Relaxed structures: Pn-3m Ag2O(110) on Fm-3m NaBr(110)

3 cells of Ag2O(110) on 4 of NaBr(110), with [1-11] along [1-10]; the film is strained by +1.7% and +1.7% in the plane and −3.5% along its normal. The learned potential PET-MAD placed the film on the substrate, for up to three pairs of terminations. DFT then relaxed up to 6 Å on each side of the interface, with the rest of the substrate held and the rest of the film rigid, and the same atoms of each slab alone.

The interface (84 Ag, 36 Br, 36 Na and 42 O atoms), relaxed in r2SCAN+rVV10:
198
Lattice="8.3299 0 0 0 11.7803 0 0 0 53.76" pbc="T T F"
Br 0.007 2.943 7.194
Br 4.172 2.943 7.194
Br 0.007 8.834 7.194
Br 4.172 8.834 7.194
Na 4.161 0 7.423
Na 8.326 0 7.423
Na 4.161 5.89 7.423
Na 8.326 5.89 7.423
Na 2.09 2.946 9.226
Na 6.255 2.946 9.226
Na 2.09 8.836 9.226
Na 6.255 8.836 9.226
Br 2.081 -0.001 9.355
Br 6.246 -0.001 9.355
Br 2.081 5.889 9.355
Br 6.246 5.889 9.355
Na 4.162 -0.001 11.438
Na 8.327 -0.001 11.438
Br 0.001 2.944 11.387
Br 4.166 2.944 11.387
Na 4.162 5.889 11.438
Na 8.327 5.889 11.438
Br 0.001 8.834 11.387
Br 4.166 8.834 11.387
Br 2.083 0 13.491
Br 6.247 0 13.491
Na 2.083 2.945 13.491
Na 6.247 2.945 13.491
Br 2.083 5.89 13.491
Br 6.247 5.89 13.491
Na 2.083 8.835 13.491
Na 6.247 8.835 13.491
Na 0 0 15.573
Na 4.165 0 15.573
Br 0 2.945 15.573
Br 4.165 2.945 15.573
Na 0 5.89 15.573
Na 4.165 5.89 15.573
Br 0 8.835 15.573
Br 4.165 8.835 15.573
Br 2.083 0 17.655
Br 6.247 0 17.655
Na 2.083 2.945 17.655
Na 6.247 2.945 17.655
Br 2.083 5.89 17.655
Br 6.247 5.89 17.655
Na 2.083 8.835 17.655
Na 6.247 8.835 17.655
Br 0.012 2.941 19.689
Br 4.179 2.958 19.662
Br 4.14 8.82 19.689
Br 8.318 8.81 19.719
Na 4.165 11.776 19.736
Na 8.327 11.745 19.766
Na 4.169 5.891 19.854
Na 8.303 5.892 19.876
Na 2.145 2.971 21.637
Na 6.254 2.946 21.663
Na 6.103 8.758 21.743
Na 2.124 8.81 21.758
Br 6.205 11.775 21.84
Br 2.124 0 21.866
Br 6.212 5.835 22.068
Br 2.064 5.883 22.062
Br 0.11 2.927 23.619
Br 8.22 9.005 23.557
Br 4.204 2.751 23.661
Na 8.323 0.014 23.823
Br 4.085 8.784 23.87
Na 4.184 11.638 24.101
Na 3.97 5.611 24.408
Na 0.249 6.364 24.651
Ag 6.335 3.016 25.319
Ag 1.703 2.016 25.526
Ag 6.468 9.113 25.456
O 0.334 0.142 26.151
O 4.556 0.426 26.29
O 3.312 4.375 26.338
O 1.132 7.815 26.309
O 7.528 4.632 26.435
Ag 6.601 0.288 26.474
Ag 0.729 9.864 26.588
Ag 4.045 2.427 26.797
Ag 1.272 4.453 26.798
Ag 3.16 8.005 26.783
Ag 6.383 6.314 26.917
O 5.245 8.049 26.946
Ag 3.843 11.217 27.942
Ag 0.97 0.971 27.975
Ag 6.778 3.533 28.066
Ag 3.845 5.281 28.091
Ag 0.745 7.018 28.141
Ag 6.266 9.162 28.332
O 5.906 2.348 29.547
O 1.755 2.082 29.558
O 3.087 10.194 29.579
Ag 6.621 0.415 29.673
Ag 3.829 2.206 29.691
Ag 1.03 10.171 29.656
O 7.305 10.252 29.741
Ag 1.037 4.019 29.752
O 0.273 5.938 29.84
O 4.488 6.309 29.761
Ag 3.728 8.232 29.757
Ag 6.543 6.135 29.886
Ag 1.012 1.258 31.29
Ag 6.564 3.226 31.294
Ag 3.788 5.184 31.29
Ag 1.01 7.153 31.294
Ag 6.565 9.111 31.29
Ag 3.787 11.08 31.294
O 0.281 0.236 32.906
O 4.512 0.33 32.908
Ag 6.56 0.282 32.905
Ag 3.784 2.247 32.909
Ag 1.007 4.209 32.905
O 3.057 4.163 32.906
O 7.288 4.257 32.908
Ag 6.561 6.173 32.909
Ag 3.784 8.135 32.905
O 5.834 8.09 32.906
O 1.735 8.184 32.908
Ag 1.007 10.1 32.909
Ag 1.01 1.263 34.521
Ag 6.565 3.221 34.518
Ag 3.787 5.19 34.521
Ag 1.012 7.148 34.518
Ag 6.564 9.117 34.521
Ag 3.788 11.075 34.518
Ag 6.561 0.283 36.136
Ag 3.784 2.245 36.133
O 5.834 2.2 36.134
O 1.735 2.293 36.136
Ag 1.007 4.21 36.136
O 0.281 6.126 36.134
O 4.512 6.22 36.136
Ag 6.56 6.172 36.133
Ag 3.784 8.137 36.136
Ag 1.007 10.099 36.133
O 3.057 10.053 36.134
O 7.288 10.147 36.136
Ag 1.012 1.258 37.745
Ag 6.564 3.226 37.749
Ag 3.788 5.184 37.745
Ag 1.01 7.153 37.749
Ag 6.565 9.111 37.745
Ag 3.787 11.08 37.749
O 0.281 0.236 39.362
O 4.512 0.33 39.363
Ag 6.56 0.282 39.36
Ag 3.784 2.247 39.364
Ag 1.007 4.209 39.36
O 3.057 4.163 39.362
O 7.288 4.257 39.363
Ag 6.561 6.173 39.364
Ag 3.784 8.135 39.36
O 5.834 8.09 39.362
O 1.735 8.184 39.363
Ag 1.007 10.1 39.364
Ag 1.01 1.263 40.977
Ag 6.565 3.221 40.973
Ag 3.787 5.19 40.977
Ag 1.012 7.148 40.973
Ag 6.564 9.117 40.977
Ag 3.788 11.075 40.973
Ag 6.584 0.333 42.594
O 1.745 2.316 42.563
Ag 3.817 2.288 42.592
Ag 1.03 4.259 42.594
O 4.522 6.242 42.563
Ag 6.593 6.215 42.592
Ag 3.807 8.186 42.594
Ag 1.04 10.142 42.592
O 7.299 10.169 42.563
O 5.89 2.286 42.674
O 0.337 6.213 42.674
O 3.113 10.14 42.674
Ag 0.891 1.084 44.036
Ag 3.667 5.011 44.036
Ag 6.444 8.937 44.036
Ag 6.67 3.395 44.252
Ag 1.116 7.322 44.252
Ag 3.893 11.249 44.252
Ag 6.655 0.668 45.697
Ag 4.078 2.47 45.705
Ag 1.102 4.595 45.697
Ag 6.855 6.397 45.705
Ag 3.879 8.522 45.697
Ag 1.302 10.323 45.705
O 4.636 0.524 45.829
O 7.412 4.45 45.829
O 1.859 8.377 45.829
O 0.362 0.375 45.987
O 3.139 4.302 45.987
O 5.915 8.229 45.987
Ag 1.56 2.104 46.539
Ag 4.337 6.031 46.539
Ag 7.113 9.958 46.539

The strained slab of Pn-3m Ag2O(110) alone (84 Ag and 42 O atoms), relaxed in r2SCAN+rVV10:
126
Lattice="8.3299 0 0 0 11.7803 0 0 0 34.56" pbc="T T F"
O 0.299 0.271 6.907
Ag 2.426 0.777 7.217
Ag 8.251 2.301 7.227
Ag 7.953 7.958 7.217
O 3.62 4.645 7.532
O 5.832 7.875 7.496
O 1.71 8.297 7.629
O 4.543 0.653 7.71
Ag 1.03 10.259 7.747
O 7.834 4.253 7.788
Ag 3.782 8.081 7.842
Ag 6.606 0.084 7.871
Ag 4.245 2.726 7.901
Ag 1.586 4.533 7.879
Ag 6.391 5.821 7.928
Ag 6.289 9.037 9.18
Ag 3.87 11.269 9.299
Ag 6.848 3.339 9.422
Ag 4.001 5.423 9.365
Ag 1.293 7.186 9.354
Ag 0.593 0.758 9.476
O 1.707 2.102 10.768
Ag 0.925 10.036 10.836
O 2.998 10.135 10.816
O 7.172 10.058 10.784
Ag 6.485 0.228 10.887
Ag 3.767 2.184 10.886
O 5.842 2.189 10.86
Ag 1.11 4.074 10.908
O 0.442 6.032 10.863
Ag 3.811 8.236 10.929
Ag 6.709 6.167 10.95
O 4.654 6.358 11.087
Ag 1.016 1.223 12.484
Ag 6.568 3.191 12.488
Ag 3.793 5.149 12.484
Ag 1.015 7.118 12.488
Ag 6.57 9.076 12.484
Ag 3.791 11.045 12.488
O 0.285 0.201 14.1
Ag 6.565 0.247 14.099
O 4.516 0.295 14.102
Ag 3.789 2.212 14.103
O 3.062 4.128 14.1
Ag 1.012 4.174 14.099
O 7.293 4.222 14.102
Ag 6.565 6.138 14.103
O 1.74 8.149 14.102
Ag 3.788 8.1 14.099
O 5.839 8.055 14.1
Ag 1.012 10.065 14.103
Ag 1.015 1.228 15.715
Ag 6.57 3.186 15.712
Ag 3.791 5.155 15.715
Ag 1.016 7.113 15.712
Ag 6.568 9.082 15.715
Ag 3.793 11.04 15.712
Ag 6.565 0.248 17.331
Ag 3.788 2.21 17.327
O 5.839 2.165 17.328
O 1.74 2.259 17.33
Ag 1.012 4.175 17.331
O 0.285 6.091 17.328
Ag 6.565 6.137 17.327
O 4.516 6.185 17.33
Ag 3.789 8.102 17.331
O 3.062 10.018 17.328
Ag 1.012 10.064 17.327
O 7.293 10.112 17.33
Ag 1.016 1.223 18.939
Ag 6.568 3.191 18.943
Ag 3.793 5.149 18.939
Ag 1.015 7.118 18.943
Ag 6.57 9.076 18.939
Ag 3.791 11.045 18.943
O 0.285 0.201 20.556
Ag 6.565 0.247 20.554
O 4.516 0.295 20.558
Ag 3.789 2.212 20.558
O 3.062 4.128 20.556
Ag 1.012 4.174 20.554
O 7.293 4.222 20.558
Ag 6.565 6.138 20.558
O 1.74 8.149 20.558
Ag 3.788 8.1 20.554
O 5.839 8.055 20.556
Ag 1.012 10.065 20.558
Ag 1.015 1.228 22.171
Ag 6.57 3.186 22.167
Ag 3.791 5.155 22.171
Ag 1.016 7.113 22.167
Ag 6.568 9.082 22.171
Ag 3.793 11.04 22.167
Ag 6.588 0.298 23.788
O 1.75 2.281 23.757
Ag 3.821 2.253 23.786
Ag 1.035 4.224 23.788
O 4.527 6.207 23.757
Ag 6.598 6.18 23.786
Ag 3.812 8.151 23.788
Ag 1.045 10.107 23.786
O 7.303 10.134 23.757
O 5.894 2.251 23.868
O 0.341 6.178 23.868
O 3.118 10.105 23.868
Ag 0.895 1.049 25.23
Ag 3.672 4.976 25.23
Ag 6.449 8.902 25.23
Ag 6.674 3.36 25.447
Ag 1.121 7.287 25.447
Ag 3.897 11.214 25.447
Ag 6.66 0.633 26.891
Ag 4.083 2.435 26.899
Ag 1.107 4.56 26.891
Ag 6.859 6.362 26.899
Ag 3.883 8.487 26.891
Ag 1.306 10.288 26.899
O 4.641 0.489 27.023
O 7.417 4.415 27.023
O 1.864 8.342 27.023
O 0.366 0.34 27.181
O 3.143 4.267 27.181
O 5.92 8.194 27.181
Ag 1.565 2.069 27.733
Ag 4.341 5.996 27.733
Ag 7.118 9.923 27.733
